Relaxed point defects in AgGaSeS (Cc)

Each is one defect in a periodic cell, named by the atoms that it adds and removes. Nearby atoms may have rearranged, and its site needn't be the most stable one. Unless it was free, the lattice is the bulk crystal's, which may come from another functional.

One S vacancy (Ag12Ga12S11Se12, charge +2), loosely relaxed in r2SCAN:
47
Lattice="-4.079 8.3378 5.3275 8.3939 -4.1689 5.3406 8.3153 8.3378 0.0087" pbc="T T T"
Se 4.4 3.113 1.191
Se 8.472 7.193 1.46
Ga 6.33 3.168 2.602
Ag 6.069 6.903 2.618
Ga 10.532 7.325 2.713
Ga 2.189 7.35 2.664
Ag 2.719 2.834 3.105
Ga 5.703 11.359 3.189
Se 6.699 9.353 3.768
Se 6.562 1.113 3.869
Se 2.319 5.294 3.919
Se 10.686 5.276 3.963
S 6.247 4.936 4.085
S 14.544 5.056 4.063
S 2.126 9.162 4.072
S 6.225 13.318 4.146
S 10.424 9.099 4.176
Ga 8.638 1.67 4.836
Ag 4.468 9.638 5.134
Ag 4.36 1.37 5.304
Ag 12.741 1.362 5.315
Ga 4.313 5.246 5.295
Ga 0.207 9.367 5.316
Ga 12.652 5.224 5.353
Ag 0.139 5.387 5.404
Ag 8.444 5.389 5.374
Ga 8.513 9.396 5.406
Ga 4.321 13.574 5.427
Se 4.438 7.304 6.563
Se 12.744 7.299 6.612
Se 8.513 3.044 6.731
S 4.091 3.424 6.691
S 12.443 3.392 6.7
S -0.017 7.541 6.69
S 8.317 7.522 6.692
Se 8.522 11.396 6.709
S 4.187 11.642 6.681
Ag 2.159 7.063 7.874
Ga 6.409 7.335 7.925
Ag 10.433 7.048 7.966
Ga 10.542 11.528 8.034
Ag 6.111 2.865 8.051
Ag 6.236 11.194 8.132
Se 6.701 5.295 9.166
Se 10.828 9.46 9.244
S 6.443 9.079 9.476
Ag 4.471 4.767 10.213

One S vacancy (Ag12Ga12S11Se12, charge -2), relaxed in r2SCAN:
47
Lattice="-4.079 8.3378 5.3275 8.3939 -4.1689 5.3406 8.3153 8.3378 0.0087" pbc="T T T"
Se 8.58 7.33 1.244
Se 4.24 2.99 1.397
Ag 1.137 3.262 2.385
Ga 2.18 7.304 2.615
Ga 6.306 3.14 2.666
Ag 6.338 7.274 2.666
Ga 10.527 7.392 2.67
Ga 6.892 11.277 2.767
Se 2.334 5.24 3.897
S 10.347 9.305 3.933
Se 6.561 1.206 4.028
S 6.19 5.047 3.966
Se 10.703 5.377 4.01
S 1.998 9.174 3.98
S 6.197 13.317 4.012
S 14.645 5.046 4.113
Se 6.411 9.361 4.302
Ga 8.761 0.482 5.247
Ag 4.197 1.003 5.294
Ag 12.464 1.09 5.344
Ga 4.327 5.095 5.305
Ag 8.335 5.117 5.349
Ag 0.013 5.372 5.275
Ga 0.136 9.358 5.336
Ga 4.377 13.575 5.339
Ga 12.711 5.217 5.381
Ga 8.541 9.248 5.377
Ag 4.017 9.456 5.474
Ag 8.272 -2.079 5.555
Se 8.685 2.78 6.551
Se 8.728 11.354 6.625
S 4.238 3.242 6.669
S 12.501 3.307 6.68
Se 4.474 7.082 6.672
S 8.492 7.328 6.657
S 0.044 7.483 6.686
S 4.114 11.703 6.673
Se 13.022 7.131 6.765
Ag 6.358 11.513 7.848
Ga 6.576 7.299 7.924
Ag 6.47 3.004 8.02
Ag 10.689 7.22 7.996
Ga 10.692 11.533 8.031
Ag 2.181 7.245 8.101
S 6.454 9.272 9.034
Se 6.495 5.339 9.372
Se 10.739 9.523 9.361

One S vacancy (Ag12Ga12S11Se12, charge -1, atomic moments summing to 0.7 μB), relaxed in r2SCAN:
47
Lattice="-4.079 8.3378 5.3275 8.3939 -4.1689 5.3406 8.3153 8.3378 0.0087" pbc="T T T"
Se 8.606 7.28 1.204
Se 4.289 2.962 1.435
Ag 1.132 3.264 2.345
Ag 6.364 7.206 2.632
Ga 2.197 7.308 2.631
Ga 10.533 7.388 2.649
Ga 6.759 11.326 2.643
Ga 6.368 3.104 2.679
Se 2.344 5.227 3.877
S 10.321 9.344 3.88
S 6.216 5.017 3.971
Se 10.693 5.385 4.013
S 1.987 9.18 3.981
S 6.254 13.299 3.959
Se 6.567 1.144 4.073
S 14.652 5.043 4.132
Se 6.464 9.396 4.152
Ag 4.141 1.066 5.275
Ga 4.338 5.099 5.292
Ag 8.346 5.188 5.346
Ag 0.051 5.335 5.282
Ga 4.414 13.519 5.32
Ga 8.695 0.614 5.366
Ag 12.528 1.074 5.376
Ga 12.703 5.2 5.37
Ga 0.135 9.346 5.359
Ga 8.541 9.288 5.358
Ag 4.087 9.471 5.378
Ag 8.258 -2.071 5.574
Se 8.663 2.837 6.587
Se 4.481 7.119 6.63
S 4.227 3.259 6.672
S 12.508 3.307 6.688
Se 12.963 7.161 6.716
S 8.442 7.383 6.667
S 0.058 7.458 6.686
Se 8.701 11.346 6.67
S 4.171 11.656 6.677
Ag 6.428 3.045 8.035
Ag 10.635 7.207 7.997
Ga 6.534 7.298 7.957
Ag 6.364 11.44 7.95
Ag 2.211 7.209 8.085
Ga 10.694 11.526 8.05
S 6.409 9.22 9.189
Se 6.454 5.358 9.425
Se 10.769 9.499 9.356

One Se vacancy (Ag12Ga12S12Se11, charge +2), relaxed in r2SCAN:
47
Lattice="-4.079 8.3378 5.3275 8.3939 -4.1689 5.3406 8.3153 8.3378 0.0087" pbc="T T T"
Se 4.386 3.02 1.322
Se 8.512 7.219 1.365
Ag 6.137 6.704 2.345
Ag 2.1 3.077 2.663
Ga 6.387 3.102 2.677
Ga 10.547 7.296 2.669
Ga 2.213 7.37 2.675
Se 10.728 5.272 3.921
Se 6.55 1.082 3.968
S 6.27 4.938 4.044
Se 2.411 5.352 3.973
S 10.412 9.22 3.964
S 1.976 9.265 3.95
S 6.279 13.311 4.159
Ag 8.475 5.184 5.235
Ga 8.574 1.019 5.28
Ag 4.268 1.18 5.343
Ga 4.387 5.147 5.33
Ga 12.708 5.207 5.275
Ag 0.19 5.382 5.341
Ga 0.127 9.359 5.317
Ag 8.376 -2.96 5.373
Ga 4.316 13.523 5.378
Ag 12.597 1.24 5.475
Ag 3.787 9.444 5.604
Ga 9.126 9.201 5.778
Se 4.564 7.201 6.571
S 8.25 7.334 6.559
S 8.303 -0.814 6.695
Se 8.619 2.982 6.669
S 4.214 3.312 6.705
S 12.491 3.439 6.718
Se 12.648 7.187 6.711
S 0.011 7.505 6.666
Se 8.686 11.323 6.67
S 4.206 11.63 6.684
Ga 14.638 7.934 7.636
Ag 2.24 7.189 7.839
Ag 6.356 2.902 8.041
Ag 10.285 7.297 8.008
Ag 6.353 11.26 7.965
Ga 6.454 7.318 8.052
Ga 10.676 11.572 8.059
Se 6.533 5.282 9.31
Se 10.754 9.525 9.338
S 10.513 13.453 9.339
S 6.405 9.177 9.374

One Se vacancy (Ag12Ga12S12Se11, charge -2), relaxed in r2SCAN:
47
Lattice="-4.079 8.3378 5.3275 8.3939 -4.1689 5.3406 8.3153 8.3378 0.0087" pbc="T T T"
Se 4.38 3.014 1.32
Se 8.467 7.195 1.421
S 4.225 7.594 1.497
Ag 2.047 2.918 2.647
Ga 6.423 3.155 2.635
Ga 10.55 7.301 2.684
Ga 2.265 7.365 2.718
Ga 6.048 11.162 2.883
Ag 6.596 8.005 3.19
S 6.224 5.103 3.884
Se 10.618 5.188 3.894
Se 6.525 1.162 3.996
Se 2.339 5.299 3.977
S 10.279 9.097 4.02
S 6.093 13.409 3.983
S 2.155 9.123 4.181
Ag 5.541 9.702 5.031
Ag 4.115 1.366 5.198
Ga 8.145 8.901 5.202
Ga 4.38 5.23 5.27
Ga 12.572 5.199 5.327
Ag -0.079 5.257 5.328
Ag 8.314 5.369 5.305
Ga 0.194 9.315 5.33
Ga 4.287 13.567 5.327
Ag 8.183 -2.973 5.42
Ga 8.5 0.907 5.429
Ag 12.496 1.301 5.417
Se 12.685 7.306 6.434
Se 4.597 7.328 6.512
Se 8.645 11.187 6.453
S 4.153 11.576 6.516
Se 8.691 3.013 6.643
S 4.201 3.414 6.686
S 0.031 7.439 6.677
S 8.202 -0.879 6.816
S 8.486 7.286 6.94
Ag 6.356 11.178 7.739
Ag 2.314 7.202 7.9
Ga 10.532 11.511 7.911
Ag 6.394 3.043 8.011
Ga 6.514 7.256 8.045
Ag 10.726 7.054 8.148
Se 10.679 9.528 9.309
S 10.378 13.377 9.282
Se 6.494 5.29 9.444
S 6.293 9.16 9.374

One Se vacancy (Ag12Ga12S12Se11, charge +1, atomic moments summing to 0.7 μB), relaxed in r2SCAN:
47
Lattice="-4.079 8.3378 5.3275 8.3939 -4.1689 5.3406 8.3153 8.3378 0.0087" pbc="T T T"
Se 4.339 2.991 1.363
Se 8.475 7.267 1.455
Ag 6.081 6.704 2.384
Ag 2.004 3.037 2.679
Ga 6.364 3.088 2.685
Ga 10.556 7.328 2.697
Ga 2.206 7.384 2.661
Se 10.766 5.252 3.856
S 1.94 9.319 3.897
Se 6.593 1.065 3.95
Se 2.398 5.359 3.958
S 10.564 9.215 4.047
S 6.259 4.921 4.068
S 14.579 5.122 4.057
S 6.291 13.264 4.287
Ag 8.541 5.164 5.192
Ga 8.642 0.966 5.273
Ga 4.359 5.148 5.332
Ga 12.679 5.226 5.322
Ga 0.111 9.366 5.295
Ag 8.389 -2.945 5.41
Ag 12.634 1.152 5.448
Ag 0.201 5.359 5.359
Ga 4.365 13.586 5.416
Ag 4.405 0.985 5.534
Ag 3.767 9.479 5.55
Ga 9.295 9.158 5.887
S 8.154 7.33 6.454
Se 8.637 2.977 6.636
Se 4.514 7.218 6.561
S -0.005 7.518 6.645
S 8.292 -0.788 6.686
S 4.18 3.325 6.709
S 12.451 3.357 6.661
Se 8.705 11.293 6.675
S 4.155 11.652 6.68
Se 12.705 6.96 6.95
Ga 6.269 0.182 7.338
Ag 10.242 7.369 7.823
Ag 2.184 7.163 7.855
Ag 6.319 11.241 7.877
Ag 6.367 2.842 8.041
Ga 6.426 7.305 8.022
Ga 10.655 11.601 8.086
Se 6.515 5.264 9.278
S 6.443 9.179 9.318
Se 10.792 9.537 9.341

One Se vacancy (Ag12Ga12S12Se11, charge -1, atomic moments summing to 0.7 μB), relaxed in r2SCAN:
47
Lattice="-4.079 8.3378 5.3275 8.3939 -4.1689 5.3406 8.3153 8.3378 0.0087" pbc="T T T"
Se 4.38 2.999 1.306
S -0.153 3.279 1.479
Se 8.425 7.113 1.486
S 4.269 7.601 1.513
Ag 2.096 2.918 2.678
Ga 6.398 3.1 2.653
Ga 10.531 7.279 2.69
Ga 2.286 7.361 2.718
Ga 6.16 11.231 2.795
Ag 6.569 8.525 2.924
S 6.244 5.048 3.863
Se 10.639 5.194 3.932
Se 6.5 1.096 3.997
Se 2.362 5.297 3.975
S 10.245 9.095 4.031
S 6.112 13.305 4.015
S 2.122 9.147 4.139
Ag 5.542 9.744 5.106
Ag 4.1 1.325 5.235
Ga 4.42 5.197 5.245
Ga 8.182 9.104 5.24
Ga 12.61 5.18 5.327
Ag -0.021 5.303 5.308
Ag 8.304 5.304 5.306
Ga 0.169 9.309 5.311
Ga 4.258 13.497 5.339
Ga 8.483 0.921 5.407
Ag 12.511 1.298 5.436
Ag 8.204 -3.064 5.54
Se 4.589 7.326 6.458
Se 12.699 7.273 6.518
Se 8.636 11.257 6.514
S 4.156 11.519 6.528
Se 8.69 2.991 6.662
S 4.218 3.391 6.692
S 0.005 7.449 6.684
S 8.381 7.344 6.802
Ag 6.341 11.175 7.814
Ag 2.316 7.167 7.856
Ga 10.578 11.512 7.941
Ag 6.399 2.97 8.043
Ga 6.457 7.248 8.025
Ag 10.579 7.06 8.072
Se 10.678 9.502 9.301
S 10.422 13.381 9.301
Se 6.474 5.267 9.413
S 6.293 9.132 9.393

One Ga vacancy (Ag12Ga11S12Se12, charge -3), relaxed in r2SCAN:
47
Lattice="-4.079 8.3378 5.3275 8.3939 -4.1689 5.3406 8.3153 8.3378 0.0087" pbc="T T T"
Se 4.373 3.007 1.344
Se 8.485 7.256 1.379
Ag 1.973 2.94 2.555
Ga 6.397 3.151 2.677
Ga 2.226 7.341 2.677
Ga 10.517 7.365 2.67
Ag 6.18 7.313 2.911
Se 10.66 5.291 3.907
Se 6.624 9.655 3.881
Se 6.53 1.194 4.044
S 6.187 5.028 4.02
Se 2.318 5.311 3.999
S 2.101 9.205 4.043
S 6.125 13.258 3.985
S 10.424 9.182 4.053
Ag -0.129 5.404 5.234
Ag 4.423 9.535 5.232
Ag 12.521 1.163 5.338
Ag 8.39 5.353 5.308
Ga 0.208 9.339 5.326
Ga 8.426 9.269 5.271
Ga 4.421 13.625 5.303
Ag 8.341 -2.869 5.387
Ga 8.602 0.929 5.353
Ga 4.308 5.146 5.353
Ga 12.602 5.26 5.389
Ag 4.206 0.926 5.521
Se 8.653 3.033 6.631
Se 8.68 11.351 6.557
S 4.127 11.7 6.642
S 8.282 -0.765 6.686
S 4.189 3.284 6.686
S 12.473 3.301 6.681
Se 4.476 7.181 6.662
S 0.043 7.495 6.698
S 8.396 7.455 6.73
Se 13.008 7.054 6.79
Ag 6.353 11.345 7.806
Ag 10.673 7.185 7.851
Ga 6.497 7.315 7.999
Ga 10.591 11.485 7.996
Ag 6.356 2.876 8.08
Ag 2.2 7.195 8.09
S 6.344 9.239 9.245
Se 6.602 5.292 9.308
Se 10.733 9.499 9.337
S 10.424 13.326 9.355

One Ga vacancy (Ag12Ga11S12Se12, charge -2, atomic moments summing to 0.7 μB), relaxed in r2SCAN:
47
Lattice="-4.079 8.3378 5.3275 8.3939 -4.1689 5.3406 8.3153 8.3378 0.0087" pbc="T T T"
Se 4.371 3.017 1.347
Se 8.497 7.237 1.368
Ag 1.975 2.962 2.593
Ga 6.393 3.146 2.684
Ga 2.23 7.335 2.68
Ga 10.529 7.361 2.667
Ag 6.193 7.255 2.827
Se 6.596 9.607 3.839
Se 10.666 5.299 3.924
S 6.21 5.017 4.041
Se 2.331 5.309 4.005
S 2.102 9.229 4.004
S 6.125 13.236 3.97
Se 6.51 1.18 4.053
S 10.411 9.187 4.052
Ag -0.14 5.415 5.221
Ag 4.415 9.527 5.225
Ag 12.529 1.167 5.34
Ag 8.41 5.346 5.342
Ga 8.422 9.322 5.276
Ga 0.22 9.354 5.319
Ga 4.412 13.575 5.309
Ag 8.361 -2.88 5.394
Ga 8.577 0.923 5.361
Ga 4.325 5.139 5.366
Ga 12.618 5.262 5.381
Ag 4.189 0.947 5.512
Se 8.648 3.018 6.646
Se 8.667 11.385 6.562
S 8.278 -0.788 6.699
S 4.201 3.274 6.707
S 12.488 3.312 6.687
Se 4.47 7.192 6.651
S 0.043 7.499 6.679
S 8.365 7.484 6.708
S 4.138 11.667 6.65
Se 13.012 7.072 6.797
Ag 10.645 7.208 7.806
Ag 6.353 11.34 7.839
Ga 6.478 7.33 8.002
Ga 10.594 11.494 8.003
Ag 6.379 2.898 8.115
Ag 2.195 7.198 8.07
Se 6.598 5.304 9.313
S 6.336 9.235 9.274
Se 10.732 9.486 9.324
S 10.442 13.34 9.363

One interstitial S atom (Ag12Ga12S13Se12, charge -2), loosely relaxed in r2SCAN:
49
Lattice="-4.079 8.3378 5.3275 8.3939 -4.1689 5.3406 8.3153 8.3378 0.0087" pbc="T T T"
Se 4.413 3.062 1.251
Se 8.459 7.287 1.363
S 3.97 7.45 1.641
Ag 2.122 2.968 2.63
Ga 6.423 3.126 2.61
Ga 10.422 7.321 2.72
Ga 6.468 11.654 2.693
Ga 2.072 7.175 2.811
Ag 6.222 7.187 2.874
Ag 5.677 -1.532 3.092
Se 6.876 0.943 3.524
S 6.179 4.886 4.005
S 10.435 9.186 4.02
Se 6.639 9.667 3.978
S 6.263 13.536 4.017
Se 2.299 5.188 4.077
Se 10.557 5.324 4.091
S 1.95 9.094 4.091
S 14.204 4.722 4.551
Ag 4.637 0.612 4.817
Ga 8.592 1.047 5.23
Ag 4.115 9.792 5.226
Ag 8.2 -2.856 5.262
Ag 8.225 5.5 5.31
Ga 0.047 9.359 5.317
Ga 4.369 13.64 5.325
Ag 12.63 1.347 5.382
Ag 0.027 5.298 5.442
Ga 8.602 9.389 5.395
Ga 4.329 4.999 5.504
Ga 12.417 5.18 5.693
Se 5.125 7.46 5.932
S 4.306 2.706 6.175
S 8.373 -0.752 6.635
Se 8.612 3.04 6.586
S -0.117 7.505 6.702
Se 8.746 11.358 6.747
S 4.27 11.791 6.681
S 8.58 7.533 6.777
Se 12.741 7.264 6.852
S 3.508 5.375 7.583
Ag 6.22 3.061 7.762
Ga 6.52 7.394 7.832
Ga 10.966 11.616 7.792
Ag 6.417 11.36 8.039
Ag 10.57 7.204 8.353
Se 6.505 5.351 9.234
S 6.451 9.181 9.341
Se 10.814 9.642 9.322

One interstitial S atom (Ag12Ga12S13Se12, charge -1, atomic moments summing to 0.7 μB), loosely relaxed in r2SCAN:
49
Lattice="-4.079 8.3378 5.3275 8.3939 -4.1689 5.3406 8.3153 8.3378 0.0087" pbc="T T T"
Se 4.4 3.028 1.278
Se 8.449 7.281 1.376
S 4.033 7.449 1.56
Ag 2.052 2.839 2.53
Ga 6.392 3.167 2.645
Ga 10.427 7.301 2.718
Ga 6.41 11.576 2.725
Ga 2.124 7.218 2.754
Ag 6.223 7.168 2.854
Se 6.817 1.018 3.638
Se 2.25 5.131 3.901
S 10.439 9.165 4.027
S 6.229 13.468 4.027
S 10.534 0.891 4.136
S 6.127 4.93 4.078
Se 10.576 5.304 4.082
S 1.995 9.085 4.102
Se 6.614 9.583 4.052
S 14.387 4.904 4.376
Ag 4.58 0.579 4.866
Ag 4.118 9.884 5.245
Ag 8.41 -2.908 5.295
Ga 8.567 1.048 5.304
Ga 4.191 4.692 5.309
Ga 0.07 9.346 5.306
Ga 4.338 13.636 5.332
Ag 12.697 1.273 5.416
Ag 0.058 5.296 5.366
Ag 8.241 5.485 5.377
Ga 8.628 9.4 5.427
Ga 12.513 5.118 5.555
Se 4.997 7.605 6.222
S 4.201 2.634 6.322
Se 8.594 3.056 6.626
S -0.154 7.477 6.644
S 8.299 -0.789 6.651
Se 8.714 11.4 6.746
Se 12.744 7.154 6.818
S 8.578 7.551 6.799
S 4.239 11.838 6.752
S 3.651 5.641 7.261
Ag 6.199 3.015 7.803
Ga 10.883 11.728 7.881
Ga 6.585 7.49 7.954
Ag 6.399 11.323 8.054
Ag 1.67 6.961 8.252
Ag 10.602 7.191 8.35
Se 6.553 5.359 9.184
Se 10.801 9.646 9.313

One interstitial Se atom (Ag12Ga12S12Se13, charge -2), loosely relaxed in r2SCAN:
49
Lattice="-4.079 8.3378 5.3275 8.3939 -4.1689 5.3406 8.3153 8.3378 0.0087" pbc="T T T"
Se 8.548 7.053 1.031
Se 4.357 2.98 1.438
S 0.058 3.322 1.411
Ga 10.448 7.289 2.535
Ag 6.418 7.268 2.569
Ga 6.429 11.29 2.588
Ga 6.39 3.198 2.697
Ga 2.215 7.297 2.712
S 9.525 9.233 3.094
Ag 3.056 2.538 3.653
Se 6.617 1.101 3.927
S 1.936 9.223 3.941
S 6.1 13.204 3.878
S 6.166 5.106 3.981
Se 2.336 5.266 4.004
Se 10.567 5.399 4.037
Se 6.37 9.438 4.091
Ag 8.121 -2.859 5.249
Ag -0.095 5.398 5.2
Ag 4.035 9.69 5.187
Ga 4.228 13.375 5.202
Ga 12.631 5.053 5.318
Ag 8.24 5.46 5.348
Ga 8.634 9.429 5.283
Ga 8.529 0.944 5.392
Ga 4.318 5.35 5.383
Ga 0.133 9.333 5.378
Ag 12.441 1.106 5.466
Ag 5.198 2.147 5.716
Se 11.039 9.609 5.922
Se 12.927 7.06 6.508
Se 8.692 3.052 6.58
Se 4.417 7.429 6.623
Se 8.316 11.493 6.645
S 0.052 7.449 6.69
S 8.309 7.538 6.721
S 4.158 11.649 6.721
S 12.486 3.257 6.754
S 4.354 3.951 7.176
Ga 10.552 11.242 7.679
Ag 10.662 7.22 7.899
Ga 6.435 7.336 7.979
Ag 2.217 6.955 8.057
Ag 6.224 11.358 8.147
Ag 6.628 2.921 8.171
S 10.329 13.115 9.279
Se 6.526 5.348 9.397
S 6.306 9.162 9.386
Se 10.561 9.395 9.38

One interstitial Se atom (Ag12Ga12S12Se13, charge -1, atomic moments summing to 0.7 μB), loosely relaxed in r2SCAN:
49
Lattice="-4.079 8.3378 5.3275 8.3939 -4.1689 5.3406 8.3153 8.3378 0.0087" pbc="T T T"
Se 8.539 7.118 1.034
Se 4.356 2.99 1.433
S 0.059 3.327 1.413
Ga 10.45 7.272 2.52
Ag 6.405 7.25 2.569
Ga 6.439 11.355 2.603
Ga 6.4 3.212 2.69
Ga 2.22 7.281 2.697
S 9.557 9.247 3.171
Ag 3.05 2.527 3.658
Se 6.626 1.109 3.909
S 6.129 13.244 3.911
S 6.167 5.11 3.987
Se 2.347 5.248 4.01
Se 10.557 5.392 4.023
S 1.942 9.19 3.961
Se 6.34 9.447 4.053
Ag 8.106 -2.821 5.229
Ag -0.061 5.409 5.223
Ag 4.027 9.698 5.214
Ga 4.242 13.417 5.211
Ga 12.615 5.084 5.303
Ag 8.243 5.425 5.349
Ga 8.502 9.356 5.31
Ga 8.539 0.949 5.384
Ga 4.323 5.375 5.387
Ga 0.127 9.333 5.375
Ag 12.471 1.133 5.472
Ag 5.204 2.135 5.701
Se 11.034 9.498 5.863
Se 12.916 7.098 6.529
Se 8.689 3.042 6.588
Se 4.422 7.431 6.64
Se 8.372 11.455 6.607
S 0.052 7.461 6.705
S 8.299 7.5 6.737
S 4.172 11.683 6.715
S 12.489 3.291 6.751
S 4.325 3.916 7.148
Ga 10.567 11.218 7.68
Ag 10.64 7.158 7.905
Ga 6.424 7.337 8.013
Ag 6.603 2.946 8.148
Ag 2.219 6.951 8.061
Ag 6.256 11.358 8.115
Se 10.583 9.377 9.346
S 10.315 13.116 9.279
Se 6.515 5.345 9.403
S 6.326 9.179 9.391

One interstitial Ag atom (Ag13Ga12S12Se12, charge +1), relaxed in r2SCAN:
49
Lattice="-4.079 8.3378 5.3275 8.3939 -4.1689 5.3406 8.3153 8.3378 0.0087" pbc="T T T"
Se 4.368 3.04 1.277
Se 8.544 7.181 1.304
Ag 2.104 2.878 2.617
Ga 10.538 7.319 2.641
Ga 6.325 3.123 2.703
Ag 6.302 7.086 2.686
Ga 2.277 7.307 2.677
Ga 6.355 11.424 2.654
Se 10.865 5.196 3.778
Se 2.262 5.253 3.91
Se 6.463 1.086 3.967
S 10.367 9.134 4.041
S 2.08 9.173 3.997
Se 6.477 9.42 3.967
S 10.341 0.821 4.068
S 6.118 4.995 4.063
S 6.194 13.221 4.089
Ag 8.417 -3.004 5.342
Ga 8.439 0.948 5.324
Ag 4.193 1.222 5.321
Ag 12.512 1.22 5.321
Ga 12.742 5.136 5.315
Ga 4.184 5.167 5.31
Ag 0.032 5.444 5.296
Ga 0.199 9.366 5.287
Ga 8.472 9.403 5.3
Ag 4.211 9.606 5.328
Ga 4.288 13.492 5.348
Ag 9.307 5.83 5.59
Ag 6.911 4.908 6.465
Se 8.713 2.975 6.607
Se 4.377 7.226 6.598
Se 12.798 7.177 6.585
Se 8.611 11.413 6.601
S 8.326 -0.885 6.698
S 4.137 3.318 6.697
S 12.541 3.311 6.708
S 0.014 7.537 6.654
S 4.127 11.674 6.739
S 8.289 7.651 6.804
Ag 6.304 11.138 7.872
Ag 6.299 2.67 7.953
Ag 2.119 7.069 7.974
Ag 10.557 7.113 7.959
Ga 6.328 7.356 8.018
Ga 10.575 11.448 8.007
Se 6.585 5.267 9.222
Se 10.716 9.43 9.3
S 10.533 13.305 9.353

One interstitial Ga atom (Ag12Ga13S12Se12, charge +3), loosely relaxed in r2SCAN:
49
Lattice="-4.079 8.3378 5.3275 8.3939 -4.1689 5.3406 8.3153 8.3378 0.0087" pbc="T T T"
Se 4.376 3.104 1.266
Se 8.552 7.19 1.373
Ga 6.395 3.155 2.491
Ag 6.292 7.284 2.642
Ag 2.167 2.939 2.667
Ga 10.557 7.334 2.712
Ga 2.264 7.418 2.735
Ga 6.394 11.479 2.684
Se 2.239 5.339 3.905
Se 10.756 5.268 3.92
S 2.041 9.25 4.029
S 10.323 9.193 4.028
Se 6.467 9.511 4.046
S 6.228 13.346 4.031
Se 6.496 1.209 4.077
S 14.592 4.984 4.113
S 6.174 4.871 4.199
Ag 8.483 5.69 5.089
Ga 8.65 0.835 5.313
Ag 12.565 1.301 5.306
Ga 4.123 5.387 5.341
Ag 0.002 5.505 5.349
Ga 0.167 9.385 5.34
Ag 4.152 9.67 5.318
Ag 8.428 -3.006 5.393
Ga 12.676 5.206 5.368
Ga 8.474 9.393 5.363
Ga 4.352 13.559 5.352
Ag 3.982 1.196 5.476
Ga 6.258 3.056 5.684
Se 8.765 3.063 6.372
Se 12.826 7.232 6.639
Se 8.696 11.451 6.602
S 8.383 -0.888 6.74
S 12.503 3.343 6.746
S 4.165 3.458 6.668
Se 4.426 7.337 6.666
S 8.358 7.536 6.707
S 0.049 7.583 6.748
S 4.271 11.716 6.746
Ag 2.148 6.943 7.897
Ag 10.531 7.125 7.927
Ga 6.481 7.264 7.96
Ag 6.459 11.234 7.994
Ag 6.903 2.919 8.206
Ga 10.509 11.445 8.157
Se 6.576 5.262 9.298
S 6.378 9.109 9.318
Se 10.767 9.406 9.314

One interstitial Ga atom (Ag12Ga13S12Se12, charge +1), loosely relaxed in r2SCAN:
49
Lattice="-4.079 8.3378 5.3275 8.3939 -4.1689 5.3406 8.3153 8.3378 0.0087" pbc="T T T"
Se 4.394 3.063 1.268
Se 8.508 7.207 1.316
Ag 2.096 2.913 2.57
Ga 6.382 3.139 2.615
Ga 2.186 7.348 2.641
Ga 6.344 11.484 2.615
Ag 6.228 7.079 2.651
Ga 10.494 7.31 2.663
Se 2.355 5.282 3.882
Se 10.713 5.279 3.92
Se 6.531 9.47 3.91
S 6.079 13.373 3.9
Se 6.504 1.138 3.97
S 6.25 4.968 4.014
S 2.098 9.163 4.044
S 10.401 9.175 3.99
S 14.638 4.794 4.321
Ag -0.146 5.32 5.109
Ga 8.516 1.083 5.317
Ag 4.204 1.26 5.302
Ag 12.546 1.266 5.325
Ga 4.372 5.176 5.286
Ag 8.418 5.457 5.256
Ga 0.187 9.416 5.261
Ga 8.517 9.365 5.274
Ag 4.272 9.65 5.27
Ga 4.274 13.54 5.317
Ag 8.643 -2.905 5.44
Ga 12.635 5.173 5.37
Se 4.588 7.274 6.543
Se 8.632 3.111 6.588
Se 12.777 7.229 6.575
S -0.105 7.54 6.562
Se 8.63 11.389 6.599
S 8.335 -0.76 6.695
S 12.471 3.339 6.73
S 4.177 3.354 6.688
S 8.422 7.539 6.657
S 4.199 11.701 6.687
Ga 1.805 5.848 6.779
Ag 6.366 3 7.913
Ga 6.551 7.395 7.947
Ag 10.547 7.06 7.97
Ag 6.357 11.284 7.951
Ga 10.623 11.455 8.025
Ag 3.086 6.998 8.751
Se 6.639 5.346 9.192
S 6.327 9.205 9.349
Se 10.706 9.409 9.265

One interstitial Ga atom (Ag12Ga13S12Se12, charge +2, atomic moments summing to 0.7 μB), relaxed in r2SCAN:
49
Lattice="-4.079 8.3378 5.3275 8.3939 -4.1689 5.3406 8.3153 8.3378 0.0087" pbc="T T T"
Se 4.358 3.081 1.264
Se 8.567 7.221 1.335
S 4.266 7.546 1.445
Ga 6.353 3.144 2.547
Ag 2.132 2.943 2.655
Ga 10.568 7.327 2.692
Ga 2.374 7.426 2.692
Ga 6.38 11.47 2.656
Ag 6.41 7.053 2.814
Se 2.248 5.359 3.881
Se 6.547 1.163 4.005
Se 10.719 5.287 3.956
S 2.09 9.242 4.035
S 10.349 9.19 4.028
Se 6.499 9.467 3.973
S 6.182 13.32 4.017
S 14.54 5.031 4.079
S 6.109 4.856 4.189
Ag 8.376 5.612 5.108
Ag 8.397 -2.987 5.328
Ga 8.659 0.903 5.319
Ag -0.005 5.473 5.282
Ga 0.191 9.371 5.324
Ga 8.476 9.398 5.344
Ag 4.238 9.677 5.31
Ga 4.299 13.581 5.325
Ag 4.108 1.237 5.372
Ag 12.538 1.326 5.356
Ga 12.671 5.215 5.381
Ga 4.086 5.346 5.362
Ga 6.221 3 5.897
Se 8.941 3.089 6.398
Se 4.449 7.322 6.642
Se 12.794 7.256 6.637
Se 8.561 11.443 6.61
S 8.365 -0.865 6.709
S 3.951 3.459 6.668
S 0.058 7.545 6.714
S 8.367 7.529 6.685
S 4.198 11.742 6.725
Ag 2.185 7.088 7.964
Ag 10.514 7.147 7.967
Ga 6.492 7.267 7.951
Ag 6.339 11.259 8.007
Ga 10.433 11.503 8.104
Ag 7.134 2.865 8.327
Se 6.596 5.253 9.281
S 6.393 9.113 9.318
Se 10.709 9.463 9.301
